Relaxed crystal structures

BeP2O6 (I-42d), relaxed in r2SCAN:
{"group": "I-42d", "cell": {"a": 4.553, "c": 21.125}, "sites": [["Be", "4a", 0, 0, 0], ["P", "8c", 0, 0, 0.3304], ["O", "8d", 0.6326, 0.25, 0.125], ["O", "16e", 0.252, 0.1339, 0.045]]}
